Relaxed point defects in Zr2N2Se (P63/mmc)

Each is one defect in a periodic cell, named by the atoms that it adds and removes. Nearby atoms may have rearranged, and its site needn't be the most stable one. Unless it was free, the lattice is the bulk crystal's, which may come from another functional.

Zr in place of one N atom (N27Se14Zr29, charge +3, atomic moments summing to 1.4 μB), loosely relaxed in r2SCAN:
70
Lattice="7.3057 6.3269 0 -1.8264 9.4903 0 0 0 13.2591" pbc="T T T"
N 0.011 4.191 0.873
N 3.672 4.236 0.921
N 1.826 7.381 0.908
N 5.503 7.411 0.873
N -0.032 10.552 0.879
N 3.637 10.555 0.92
N 5.485 13.692 0.914
Zr 0.002 2.11 1.296
Zr 1.846 5.282 1.335
Zr 5.5 5.274 1.347
Zr 0.002 8.415 1.336
Zr 3.637 8.446 1.337
Zr 5.471 11.588 1.345
Zr 1.823 11.616 1.352
Se 1.814 3.17 3.282
Se 0.003 6.297 3.318
Se 3.675 6.349 3.317
Se -1.821 9.491 3.284
Se 1.799 9.502 3.315
Se 5.472 9.485 3.286
Se 3.653 12.656 3.31
Zr -0.005 2.108 5.149
Zr 1.846 5.273 5.277
Zr 5.506 5.271 5.264
Zr 0.001 8.417 5.277
Zr 3.649 8.444 5.278
Zr 1.811 11.614 5.26
Zr 5.473 11.574 5.265
N 3.664 4.221 5.685
N 1.835 7.376 5.7
N 3.638 10.548 5.685
N 5.488 13.692 5.687
N 0.01 4.122 5.778
N 5.555 7.425 5.783
N -0.088 10.579 5.769
N 5.482 5.234 7.429
N 1.866 5.305 7.445
N 0.018 8.384 7.442
N 3.609 8.458 7.443
N 1.84 11.611 7.423
N 5.45 11.607 7.43
Zr 3.683 4.222 7.841
Zr 3.629 10.565 7.842
Zr 5.472 13.674 7.844
Zr 0.013 4.42 7.861
Zr 5.296 7.282 7.869
Zr 1.83 7.379 7.898
Zr 0.159 10.435 7.85
Zr 0.015 2.113 9.771
Se 2.125 3.344 9.925
Se 0.008 6.327 9.946
Se 3.651 6.337 9.95
Se 1.821 9.496 9.949
Se 5.19 9.622 9.922
Se 3.656 12.652 9.943
Se 5.465 15.487 9.906
Zr 3.689 4.239 12.032
Zr 0.01 4.323 12.032
Zr 1.822 7.386 11.978
Zr 5.38 7.35 12.028
Zr 0.083 10.492 12.04
Zr 3.621 10.572 12.028
Zr 5.471 13.678 12.022
N 0.003 2.112 12.106
N 1.846 5.292 12.422
N 5.493 5.276 12.432
N 0.002 8.413 12.42
N 3.619 8.452 12.426
N 1.82 11.618 12.444
N 5.466 11.593 12.43

Zr in place of one N atom (N27Se14Zr29, charge +5), relaxed in r2SCAN:
70
Lattice="7.3057 6.3269 0 -1.8264 9.4903 0 0 0 13.2591" pbc="T T T"
N 0.015 4.195 0.887
N 3.685 4.239 0.91
N 1.83 7.375 0.9
N 5.497 7.409 0.885
N -0.029 10.543 0.901
N 3.628 10.56 0.911
N 5.486 13.679 0.906
Zr 0 2.107 1.347
Zr 1.867 5.287 1.349
Zr 3.62 8.455 1.349
Zr 5.507 5.26 1.361
Zr 0.005 8.387 1.357
Zr 1.835 11.627 1.371
Zr 5.459 11.586 1.361
Se 1.824 3.177 3.276
Se 0.005 6.294 3.32
Se 3.677 6.352 3.318
Se -1.819 9.481 3.279
Se 1.796 9.503 3.316
Se 5.464 9.49 3.278
Se 3.654 12.658 3.311
Zr -0.005 2.11 5.109
Zr 5.505 5.278 5.25
Zr 1.806 11.618 5.249
Zr 1.842 5.284 5.268
Zr 0.004 8.419 5.268
Zr 3.644 8.443 5.268
Zr 5.474 11.575 5.252
N 3.662 4.229 5.681
N 1.832 7.382 5.705
N 3.635 10.553 5.684
N 5.486 13.692 5.685
N 0.009 4.106 5.77
N 5.566 7.438 5.772
N -0.099 10.589 5.762
N 1.835 5.306 7.443
N 5.479 5.262 7.423
N 0.019 8.413 7.441
N 3.624 8.446 7.441
N 1.822 11.606 7.418
N 5.474 11.599 7.425
Zr 3.689 4.234 7.814
Zr 0.013 4.373 7.836
Zr 5.335 7.311 7.841
Zr 0.122 10.457 7.829
Zr 3.619 10.568 7.815
Zr 5.474 13.667 7.818
Zr 1.827 7.384 7.903
Se 2.084 3.33 9.831
Se 5.227 9.599 9.828
Se 5.46 15.52 9.828
Se -0.007 6.326 9.942
Se 3.657 6.329 9.941
Se 1.824 9.508 9.938
Se 3.655 12.656 9.932
Zr 0.023 2.102 10.081
Zr 3.698 4.235 12.021
Zr 1.825 7.382 11.951
Zr 3.615 10.578 12.021
Zr 5.47 13.664 12.02
N 0.007 2.107 12.144
Zr 0.017 4.387 12.092
Zr 5.321 7.318 12.085
Zr 0.138 10.447 12.117
N 1.862 5.287 12.413
N 5.499 5.267 12.424
N 0.003 8.395 12.419
N 3.613 8.464 12.418
N 1.822 11.621 12.44
N 5.457 11.587 12.426

Zr in place of one N atom (N27Se14Zr29, charge +7), loosely relaxed in r2SCAN:
70
Lattice="7.3057 6.3269 0 -1.8264 9.4903 0 0 0 13.2591" pbc="T T T"
N 0.021 4.198 0.901
N 3.691 4.239 0.903
N 1.834 7.375 0.896
N 5.499 7.41 0.896
N -0.026 10.54 0.916
N 3.625 10.557 0.905
N 5.487 13.672 0.9
Zr 0.001 2.109 1.374
Zr 1.877 5.293 1.354
Zr 5.509 5.253 1.365
Zr 0.005 8.38 1.36
Zr 3.615 8.46 1.354
Zr 1.84 11.631 1.377
Zr 5.453 11.588 1.367
Se 1.835 3.187 3.275
Se 0.009 6.286 3.328
Se 3.688 6.356 3.325
Se -1.819 9.467 3.279
Se 1.781 9.509 3.327
Se 5.45 9.495 3.273
Se 3.654 12.655 3.311
Zr -0.004 2.109 5.029
Zr 5.509 5.288 5.242
Zr 1.8 11.623 5.244
Zr 5.473 11.566 5.246
Zr 1.84 5.278 5.256
Zr -0.003 8.417 5.26
Zr 3.641 8.445 5.265
N 3.661 4.226 5.675
N 1.824 7.381 5.695
N 3.637 10.552 5.677
N 5.477 13.692 5.678
N 0.008 4.064 5.824
N 5.606 7.467 5.828
N -0.154 10.622 5.832
N 1.844 5.32 7.438
N 5.458 5.258 7.415
N 0.025 8.399 7.438
N 3.603 8.438 7.438
N 1.842 11.59 7.412
N 5.477 11.619 7.421
Zr 3.692 4.222 7.797
Zr 3.63 10.574 7.798
Zr 5.462 13.671 7.804
Zr 0.02 4.462 7.867
Zr 5.252 7.269 7.875
Zr 1.823 7.38 7.903
Zr 0.207 10.402 7.87
Se 2.039 3.319 9.73
Se 5.27 9.584 9.731
Se 5.452 15.565 9.726
Se -0.016 6.345 9.938
Se 3.642 6.31 9.936
Se 1.842 9.503 9.943
Se 3.655 12.658 9.926
Zr 0.019 2.105 10.19
Zr 1.827 7.382 11.946
Zr 3.703 4.23 12.017
Zr 3.62 10.584 12.018
Zr 5.47 13.664 12.015
Zr 0.022 4.398 12.123
Zr 5.315 7.31 12.115
Zr 0.15 10.439 12.147
N 0.01 2.109 12.185
N 1.87 5.285 12.401
N 5.506 5.268 12.415
N -0.002 8.391 12.41
N 3.618 8.466 12.404
N 1.821 11.626 12.427
N 5.46 11.582 12.419

Zr in place of one N atom (N27Se14Zr29, charge +2, atomic moments summing to 0.7 μB), loosely relaxed in r2SCAN:
70
Lattice="7.3057 6.3269 0 -1.8264 9.4903 0 0 0 13.2591" pbc="T T T"
N 0.013 4.197 0.867
N 3.666 4.239 0.923
N 1.822 7.394 0.911
N 5.508 7.418 0.87
N -0.029 10.565 0.869
N 3.653 10.556 0.928
N 5.486 13.708 0.913
Zr 0.004 2.115 1.276
Zr 1.842 5.288 1.332
Zr 5.497 5.284 1.337
Zr 0.002 8.434 1.322
Zr 3.642 8.446 1.337
Zr 5.482 11.597 1.337
Zr 1.828 11.616 1.35
Se 0.005 0.007 3.286
Se 1.807 3.164 3.287
Se 0.004 6.3 3.315
Se 3.674 6.348 3.314
Se 1.799 9.503 3.313
Se 5.482 9.483 3.293
Se 3.656 12.658 3.306
Zr -0.012 2.095 5.182
Zr 1.848 5.264 5.284
Zr 5.505 5.26 5.278
Zr 0.002 8.41 5.284
Zr 3.647 8.447 5.286
Zr 1.811 11.616 5.266
Zr 5.474 11.566 5.273
N 3.667 4.219 5.686
N 1.838 7.369 5.696
N 3.634 10.553 5.681
N 5.493 13.682 5.684
N 0.014 4.122 5.77
N 5.536 7.411 5.786
N -0.08 10.566 5.768
N 5.49 5.2 7.436
N 1.869 5.297 7.448
N 0.019 8.371 7.444
N 3.596 8.479 7.443
N 1.842 11.618 7.426
N 5.448 11.593 7.434
Zr 5.477 13.656 7.848
Zr 3.673 4.216 7.86
Zr 0.027 4.39 7.859
Zr 5.25 7.257 7.879
Zr 1.825 7.375 7.894
Zr 0.169 10.437 7.852
Zr 3.631 10.566 7.854
Zr -0.005 2.088 9.695
Se 0.013 6.321 9.944
Se 5.471 15.474 9.889
Se 2.115 3.324 9.968
Se 3.639 6.336 9.957
Se 1.821 9.497 9.953
Se 5.177 9.633 9.951
Se 3.654 12.653 9.953
Zr 3.683 4.241 12.035
Zr 0.025 4.32 12.013
Zr 1.817 7.402 11.986
Zr 5.387 7.374 12.006
Zr 0.087 10.53 12.011
Zr 3.637 10.575 12.037
Zr 5.471 13.693 12.019
N 0 2.112 12.075
N 1.844 5.312 12.428
N 5.489 5.284 12.429
N -0.001 8.432 12.411
N 3.616 8.45 12.436
N 5.478 11.606 12.43
N 1.842 11.616 12.455

Zr in place of one N atom (N27Se14Zr29, charge +4, atomic moments summing to 0.7 μB), loosely relaxed in r2SCAN:
70
Lattice="7.3057 6.3269 0 -1.8264 9.4903 0 0 0 13.2591" pbc="T T T"
N 0.014 4.2 0.875
N 3.677 4.247 0.91
N 1.82 7.383 0.902
N 5.492 7.412 0.883
N -0.021 10.548 0.904
N 3.633 10.561 0.912
N 5.48 13.688 0.911
Zr 0.003 2.112 1.302
Zr 1.851 5.288 1.335
Zr 5.498 5.275 1.349
Zr 0.001 8.406 1.345
Zr 3.622 8.456 1.343
Zr 1.834 11.63 1.36
Zr 5.465 11.588 1.351
Se 1.822 3.177 3.277
Se 0.002 6.296 3.323
Se 3.672 6.352 3.322
Se -1.823 9.485 3.28
Se 1.799 9.506 3.321
Se 5.469 9.488 3.279
Se 3.653 12.661 3.313
Zr -0.001 2.105 5.115
Zr 1.84 5.277 5.273
Zr 5.501 5.28 5.258
Zr 0.002 8.42 5.274
Zr 3.643 8.443 5.273
Zr 1.816 11.617 5.258
Zr 5.476 11.567 5.254
N 3.661 4.228 5.689
N 1.828 7.379 5.706
N 3.644 10.547 5.691
N 5.48 13.689 5.686
N 0.011 4.1 5.78
N 5.564 7.439 5.781
N -0.089 10.589 5.769
N 1.833 5.303 7.445
N 5.475 5.262 7.431
N 0.011 8.401 7.445
N 3.612 8.447 7.443
N 1.848 11.61 7.423
N 5.477 11.593 7.424
Zr 3.687 4.229 7.832
Zr 0.152 10.452 7.843
Zr 3.635 10.557 7.839
Zr 5.471 13.656 7.818
Zr 0.011 4.373 7.853
Zr 5.318 7.312 7.858
Zr 1.821 7.379 7.905
Se 5.434 15.446 9.844
Zr 0.072 2.02 9.946
Se 2.089 3.369 9.875
Se -0.004 6.32 9.938
Se 3.655 6.344 9.94
Se 1.823 9.504 9.942
Se 5.262 9.603 9.889
Se 3.655 12.641 9.93
Zr 3.693 4.25 12.018
Zr 1.813 7.388 11.962
Zr 3.621 10.577 12.016
Zr 5.466 13.669 12.029
N 0.007 2.106 12.144
Zr 0.007 4.346 12.053
Zr 5.345 7.357 12.06
Zr 0.115 10.487 12.089
N 1.848 5.294 12.412
N 5.498 5.285 12.417
N -0.01 8.412 12.413
N 3.605 8.463 12.423
N 1.826 11.633 12.438
N 5.462 11.592 12.429

Zr in place of one N atom (N27Se14Zr29, charge +6, atomic moments summing to 0.5 μB), loosely relaxed in r2SCAN:
70
Lattice="7.3057 6.3269 0 -1.8264 9.4903 0 0 0 13.2591" pbc="T T T"
N 0.018 4.197 0.894
N 3.688 4.239 0.907
N 1.832 7.375 0.899
N 5.497 7.409 0.89
N -0.028 10.542 0.909
N 3.626 10.559 0.909
N 5.486 13.676 0.905
Zr -0.001 2.108 1.36
Zr 1.872 5.29 1.352
Zr 5.508 5.256 1.364
Zr 0.005 8.383 1.36
Zr 3.616 8.458 1.352
Zr 1.838 11.629 1.374
Zr 5.455 11.587 1.364
Se 1.833 3.182 3.274
Se 0.007 6.288 3.326
Se 3.684 6.355 3.324
Se -1.818 9.473 3.278
Se 1.791 9.506 3.322
Se 5.457 9.493 3.274
Se 3.654 12.657 3.313
Zr -0.004 2.11 5.06
Zr 5.506 5.282 5.246
Zr 1.804 11.618 5.245
Zr 5.476 11.571 5.248
Zr 1.842 5.28 5.263
Zr 0.001 8.419 5.263
Zr 3.643 8.442 5.264
N 3.661 4.226 5.679
N 1.828 7.381 5.7
N 3.638 10.552 5.681
N 5.482 13.693 5.683
N 0.009 4.081 5.795
N 5.589 7.454 5.796
N -0.126 10.606 5.79
N 1.836 5.312 7.441
N 5.466 5.265 7.419
N 0.022 8.41 7.439
N 3.615 8.439 7.438
N 1.831 11.595 7.414
N 5.478 11.61 7.423
Zr 3.689 4.228 7.806
Zr 0.16 10.433 7.846
Zr 3.625 10.57 7.807
Zr 5.467 13.67 7.811
Zr 0.016 4.415 7.852
Zr 5.296 7.293 7.857
Zr 1.824 7.383 7.903
Se 2.062 3.323 9.785
Se 5.249 9.591 9.777
Se 5.455 15.541 9.78
Se -0.013 6.335 9.938
Se 3.65 6.321 9.937
Se 1.831 9.506 9.936
Se 3.655 12.656 9.927
Zr 0.019 2.109 10.144
Zr 1.826 7.382 11.949
Zr 3.7 4.231 12.021
Zr 3.618 10.58 12.021
Zr 5.469 13.664 12.02
Zr 0.019 4.397 12.109
Zr 5.314 7.312 12.101
Zr 0.146 10.442 12.135
N 0.008 2.109 12.164
N 1.867 5.286 12.408
N 5.501 5.266 12.42
N 0.001 8.393 12.415
N 3.614 8.465 12.411
N 1.823 11.622 12.435
N 5.458 11.586 12.423

Zr in place of one Se atom (N28Se13Zr29, charge +2, atomic moments summing to 1 μB), relaxed in r2SCAN:
70
Lattice="7.3057 6.3269 0 -1.8264 9.4903 0 0 0 13.2591" pbc="T T T"
N -0.013 4.238 0.847
N 3.604 4.209 0.804
N 1.903 7.372 0.806
N 5.493 7.413 0.827
N -0.003 10.557 0.823
N 3.652 10.57 0.86
N 5.479 13.813 0.992
Zr 5.375 5.319 1.122
Zr 0.114 8.47 1.132
Zr 0.007 2.116 1.241
Zr 1.824 5.272 1.235
Zr 3.674 8.46 1.272
Zr 1.811 11.61 1.253
Zr 5.477 11.602 1.269
Se 1.794 3.129 3.309
Se 3.73 6.332 3.309
Se 0.076 6.356 3.308
Se 1.77 9.509 3.309
Se 5.502 9.481 3.309
Se 3.579 12.668 3.31
Zr 5.467 14.452 3.309
Zr 3.675 8.461 5.346
Zr 0.006 2.118 5.378
Zr 1.823 5.274 5.384
Zr 1.81 11.61 5.367
Zr 5.477 11.602 5.351
Zr 5.374 5.314 5.495
Zr 0.111 8.474 5.484
N 5.48 13.809 5.627
N -0.012 4.237 5.772
N 3.602 4.206 5.817
N 1.901 7.372 5.811
N 5.494 7.409 5.789
N -0.003 10.559 5.798
N 3.652 10.567 5.76
N 0.005 2.144 7.531
N 1.816 5.283 7.543
N 3.679 8.474 7.527
N 1.819 11.605 7.532
N 5.471 11.667 7.479
N 5.471 5.293 7.585
N 0.018 8.442 7.577
Zr -0.014 4.255 7.949
Zr 3.651 10.575 7.945
Zr 5.479 13.743 7.947
Zr 3.625 4.213 7.997
Zr 1.868 7.388 7.988
Zr 5.486 7.431 7.981
Zr -0.002 10.576 7.984
Se 0.007 0.02 9.94
Se 1.809 3.182 9.939
Se -0.014 6.343 9.938
Se 3.663 6.347 9.939
Se 1.849 9.514 9.939
Se 5.483 9.546 9.939
Se 3.67 12.664 9.939
Zr 3.625 4.214 11.883
Zr -0.014 4.256 11.929
Zr 1.866 7.389 11.89
Zr 5.484 7.436 11.896
Zr -0.002 10.576 11.894
Zr 3.65 10.577 11.935
Zr 5.477 13.743 11.934
N 0.005 2.145 12.347
N 1.814 5.28 12.335
N 5.468 5.294 12.29
N 0.016 8.441 12.3
N 1.818 11.605 12.347
N 3.677 8.475 12.35
N 5.468 11.667 12.399

Zr in place of one Se atom (N28Se13Zr29, charge +4, atomic moments summing to 1.2 μB), relaxed in r2SCAN:
70
Lattice="7.3057 6.3269 0 -1.8264 9.4903 0 0 0 13.2591" pbc="T T T"
N -0.03 4.25 0.846
N 3.587 4.182 0.792
N 1.926 7.357 0.812
N -0.024 10.529 0.849
N 5.52 7.38 0.854
N 3.653 10.559 0.864
Zr 5.323 5.297 1.077
Zr 0.162 8.458 1.134
N 5.47 13.883 1.115
Zr 0.009 2.143 1.234
Zr 1.822 5.255 1.23
Zr 3.695 8.45 1.288
Zr 1.795 11.582 1.257
Zr 5.461 11.585 1.274
Se 1.79 3.126 3.313
Se 3.757 6.305 3.314
Se 0.093 6.356 3.314
Se 1.799 9.486 3.313
Se 5.514 9.475 3.314
Se 3.53 12.602 3.315
Zr 5.408 14.306 3.315
Zr 3.693 8.451 5.343
Zr 0.009 2.14 5.394
Zr 1.822 5.257 5.4
Zr 1.795 11.585 5.375
Zr 5.463 11.584 5.357
Zr 5.326 5.299 5.548
Zr 0.156 8.462 5.492
N 5.47 13.873 5.52
N -0.029 4.245 5.783
N 3.587 4.182 5.837
N 1.921 7.358 5.817
N 5.517 7.382 5.778
N -0.021 10.531 5.783
N 3.654 10.557 5.766
N 0.009 2.15 7.534
N 3.699 8.465 7.527
N 1.806 11.579 7.536
N 5.46 11.705 7.469
N 1.811 5.272 7.555
N 5.464 5.271 7.593
N 0.019 8.415 7.56
Zr 3.607 4.185 8.021
Zr -0.02 4.262 7.965
Zr 1.885 7.377 8
Zr 5.494 7.431 7.992
Zr -0.009 10.559 7.989
Zr 3.646 10.565 7.954
Zr 5.48 13.739 7.993
Se 0.006 0.014 9.945
Se 1.797 3.168 9.944
Se -0.012 6.343 9.944
Se 3.67 6.333 9.945
Se 1.846 9.497 9.946
Se 5.479 9.553 9.945
Se 3.662 12.652 9.944
Zr 3.605 4.185 11.867
Zr -0.022 4.265 11.923
Zr 1.886 7.377 11.889
Zr 5.494 7.433 11.898
Zr -0.012 10.56 11.899
Zr 3.643 10.566 11.937
Zr 5.481 13.739 11.892
N 1.81 5.269 12.333
N 5.463 5.27 12.293
N 0.017 8.412 12.329
N 0.007 2.154 12.354
N 3.7 8.465 12.362
N 1.801 11.577 12.354
N 5.457 11.706 12.422

Zr in place of one Se atom (N28Se13Zr29, charge +6), loosely relaxed in r2SCAN:
70
Lattice="7.3057 6.3269 0 -1.8264 9.4903 0 0 0 13.2591" pbc="T T T"
N 3.582 4.159 0.806
N -0.012 4.28 0.792
N 1.906 7.385 0.814
N 5.504 13.757 0.839
N 0.004 10.487 0.853
N 3.663 10.55 0.858
Zr 0.149 2.216 1.059
Zr 5.428 5.095 1.058
Zr 1.804 5.27 1.208
N 5.702 7.258 1.201
Zr 0.071 8.39 1.184
Zr 3.636 8.479 1.243
Zr 5.487 11.643 1.242
Zr 1.825 11.566 1.295
Se 1.768 3.056 3.309
Se 3.521 6.259 3.31
Se -0.008 6.369 3.309
Zr 5.835 7.175 3.305
Se 1.813 9.475 3.309
Se 5.481 9.637 3.309
Se 3.696 12.763 3.309
Zr 1.825 11.567 5.326
Zr 1.804 5.271 5.412
N 5.702 7.256 5.413
Zr 0.072 8.391 5.435
Zr 3.64 8.479 5.375
Zr 5.487 11.643 5.38
Zr 0.148 2.217 5.557
Zr 5.43 5.096 5.561
N 3.581 4.157 5.813
N -0.012 4.278 5.828
N 1.905 7.385 5.804
N 0.003 10.485 5.766
N 3.662 10.546 5.763
N 5.504 13.755 5.782
N 3.808 8.394 7.464
N 1.829 11.554 7.518
N 5.467 11.644 7.53
N 0.019 2.111 7.581
N 1.82 5.276 7.56
N 5.455 5.27 7.58
N 0.067 8.395 7.55
Zr 3.605 4.159 8.015
Zr -0.013 4.271 8.021
Zr 1.903 7.363 7.983
Zr 0.058 10.498 7.997
Zr 3.675 10.549 7.955
Zr 5.519 13.708 8.007
Zr 5.527 7.366 8.057
Se 1.822 3.132 9.939
Se 0.032 6.342 9.939
Se 3.688 6.32 9.939
Se -1.772 9.471 9.94
Se 1.905 9.456 9.94
Se 5.486 9.495 9.939
Se 3.659 12.632 9.939
Zr 5.527 7.368 11.821
Zr 3.603 4.16 11.864
Zr -0.014 4.274 11.857
Zr 1.902 7.365 11.896
Zr 0.058 10.5 11.88
Zr 3.675 10.551 11.924
Zr 5.518 13.709 11.872
N 0.018 2.113 12.296
N 1.819 5.274 12.319
N 5.455 5.267 12.297
N 0.066 8.393 12.328
N 5.466 11.644 12.348
N 3.807 8.395 12.413
N 1.827 11.553 12.361

Zr in place of one Se atom (N28Se13Zr29, charge +3, atomic moments summing to 0.4 μB), relaxed in r2SCAN:
70
Lattice="7.3057 6.3269 0 -1.8264 9.4903 0 0 0 13.2591" pbc="T T T"
N 3.582 4.187 0.794
N -0.03 4.259 0.848
N 1.932 7.362 0.802
N -0.022 10.532 0.849
N 5.522 7.384 0.86
N 3.654 10.57 0.868
Zr 5.332 5.288 1.112
Zr 0.155 8.445 1.129
N 5.478 13.885 1.06
Zr 0.01 2.146 1.242
Zr 1.819 5.266 1.232
Zr 3.696 8.456 1.283
Zr 1.801 11.593 1.26
Zr 5.465 11.617 1.28
Se 1.792 3.141 3.308
Se 3.735 6.326 3.31
Se 0.068 6.387 3.308
Se 1.78 9.502 3.309
Se 5.506 9.496 3.309
Se 3.581 12.686 3.309
Zr 5.456 14.49 3.308
Zr 3.695 8.459 5.338
Zr 5.467 11.617 5.339
Zr 0.009 2.142 5.374
Zr 1.819 5.268 5.387
Zr 1.801 11.596 5.361
Zr 5.336 5.291 5.503
Zr 0.151 8.45 5.488
N 5.478 13.878 5.56
N 3.583 4.187 5.825
N -0.028 4.255 5.77
N 1.927 7.364 5.816
N 5.517 7.387 5.762
N -0.019 10.535 5.773
N 3.655 10.569 5.752
N 0.008 2.153 7.521
N 1.811 5.279 7.548
N 3.702 8.474 7.518
N 1.808 11.588 7.525
N 5.461 11.701 7.462
N 5.462 5.282 7.579
N 0.027 8.428 7.57
Zr 3.652 10.575 7.939
Zr 3.613 4.198 8.006
Zr -0.022 4.266 7.95
Zr 1.885 7.384 7.997
Zr 5.497 7.428 7.973
Zr -0.007 10.567 7.976
Zr 5.479 13.753 7.96
Se 0.005 0.022 9.94
Se 1.799 3.173 9.939
Se -0.017 6.345 9.939
Se 3.673 6.342 9.939
Se 1.855 9.51 9.94
Se 5.483 9.551 9.939
Se 3.667 12.659 9.939
Zr 3.611 4.197 11.872
Zr -0.023 4.268 11.926
Zr 1.885 7.384 11.882
Zr 5.496 7.43 11.906
Zr -0.009 10.566 11.901
Zr 3.649 10.576 11.941
Zr 5.477 13.752 11.919
N 1.809 5.276 12.33
N 5.459 5.28 12.297
N 0.025 8.426 12.307
N 0.007 2.156 12.356
N 3.704 8.473 12.361
N 1.805 11.585 12.355
N 5.458 11.7 12.417

Zr in place of one Se atom (N28Se13Zr29, charge +1, atomic moments summing to 0.6 μB), relaxed in r2SCAN:
70
Lattice="7.3057 6.3269 0 -1.8264 9.4903 0 0 0 13.2591" pbc="T T T"
N 3.61 4.219 0.808
N 1.887 7.377 0.811
N 5.475 7.428 0.821
N 0.017 10.58 0.814
N -0.006 4.226 0.854
N 3.655 10.569 0.853
N 5.479 13.791 0.987
Zr 5.383 5.331 1.145
Zr 1.822 5.27 1.241
Zr 0.102 8.488 1.158
Zr 1.816 11.614 1.248
Zr 0.007 2.081 1.282
Zr 3.663 8.458 1.268
Zr 5.483 11.59 1.266
Se 1.801 3.135 3.308
Se 0.077 6.344 3.309
Se 3.703 6.329 3.308
Se 1.802 9.513 3.31
Se 5.502 9.484 3.308
Se 3.57 12.655 3.31
Zr 5.457 14.429 3.309
Zr 0.004 2.081 5.336
Zr 1.822 5.27 5.378
Zr 3.662 8.46 5.353
Zr 1.816 11.614 5.371
Zr 5.483 11.591 5.353
Zr 5.383 5.331 5.475
Zr 0.099 8.49 5.458
N 5.477 13.786 5.633
N -0.003 4.224 5.764
N 3.61 4.217 5.811
N 1.883 7.376 5.807
N 5.473 7.43 5.798
N 0.015 10.581 5.805
N 3.655 10.568 5.767
N 0.004 2.132 7.524
N 1.819 5.282 7.54
N 3.661 8.474 7.533
N 1.831 11.617 7.538
N 5.479 11.652 7.484
N 5.48 5.303 7.576
N 0.008 8.454 7.565
Zr -0.007 4.241 7.936
Zr 3.652 10.576 7.945
Zr 5.482 13.741 7.929
Zr 3.635 4.223 7.987
Zr 1.852 7.392 7.978
Zr 5.484 7.435 7.974
Zr -0.002 10.582 7.975
Se 0.008 0.014 9.941
Se 1.816 3.187 9.939
Se -0.015 6.343 9.938
Se 3.66 6.349 9.94
Se 1.844 9.516 9.94
Se 5.485 9.541 9.938
Se 3.678 12.671 9.938
Zr -0.008 4.242 11.941
Zr 3.634 4.226 11.893
Zr 1.852 7.394 11.899
Zr 5.483 7.437 11.905
Zr -0.002 10.584 11.901
Zr 3.649 10.576 11.934
Zr 5.481 13.74 11.954
N 1.816 5.28 12.339
N 5.478 5.301 12.301
N 0.006 8.452 12.313
N 3.661 8.474 12.344
N 1.829 11.617 12.341
N 0.004 2.133 12.354
N 5.476 11.651 12.394

Zr in place of one Se atom (N28Se13Zr29, charge +5, atomic moments summing to 0.7 μB), relaxed in r2SCAN:
70
Lattice="7.3057 6.3269 0 -1.8264 9.4903 0 0 0 13.2591" pbc="T T T"
N 3.584 4.171 0.79
N -0.04 4.276 0.83
N 1.945 7.348 0.797
N 5.544 7.371 0.872
N -0.055 10.508 0.863
N 3.645 10.559 0.874
Zr 5.32 5.286 1.074
Zr 0.175 8.431 1.088
N 5.482 13.905 1.129
Zr 0.006 2.181 1.186
Zr 1.825 5.253 1.219
Zr 3.702 8.446 1.291
Zr 1.787 11.575 1.259
Zr 5.454 11.598 1.27
Se 1.777 3.121 3.314
Se 3.752 6.309 3.315
Se 0.09 6.352 3.316
Se 1.744 9.474 3.314
Se 5.511 9.478 3.313
Se 3.555 12.663 3.315
Zr 5.459 14.347 3.315
Zr 3.702 8.447 5.338
Zr 0.006 2.181 5.444
Zr 1.825 5.255 5.41
Zr 1.786 11.577 5.371
Zr 5.454 11.597 5.361
Zr 0.173 8.431 5.54
N 5.483 13.901 5.504
Zr 5.321 5.286 5.553
N 3.582 4.169 5.839
N -0.04 4.274 5.801
N 1.944 7.347 5.832
N 5.543 7.369 5.757
N -0.056 10.506 5.765
N 3.645 10.557 5.755
N 3.72 8.463 7.52
N 1.786 11.562 7.525
N 5.441 11.719 7.469
N 0.007 2.166 7.551
N 1.815 5.266 7.567
N 5.462 5.264 7.592
N 0.031 8.402 7.586
Zr 3.602 4.173 8.025
Zr -0.028 4.28 7.983
Zr 1.908 7.367 8.018
Zr 5.498 7.427 7.997
Zr -0.015 10.552 7.997
Zr 3.639 10.56 7.951
Zr 5.473 13.739 8.017
Se 0.004 0.02 9.944
Se 1.794 3.161 9.944
Se -0.012 6.343 9.944
Se 3.685 6.326 9.945
Se 1.854 9.495 9.945
Se 5.475 9.556 9.944
Se 3.653 12.643 9.944
Zr 3.602 4.175 11.864
Zr -0.028 4.281 11.906
Zr 1.906 7.369 11.872
Zr 5.497 7.429 11.893
Zr -0.016 10.555 11.891
Zr 3.639 10.562 11.939
Zr 5.475 13.738 11.869
N 0.006 2.168 12.337
N 1.814 5.265 12.322
N 5.463 5.264 12.294
N 0.026 8.402 12.303
N 3.718 8.463 12.369
N 1.785 11.562 12.364
N 5.44 11.717 12.421
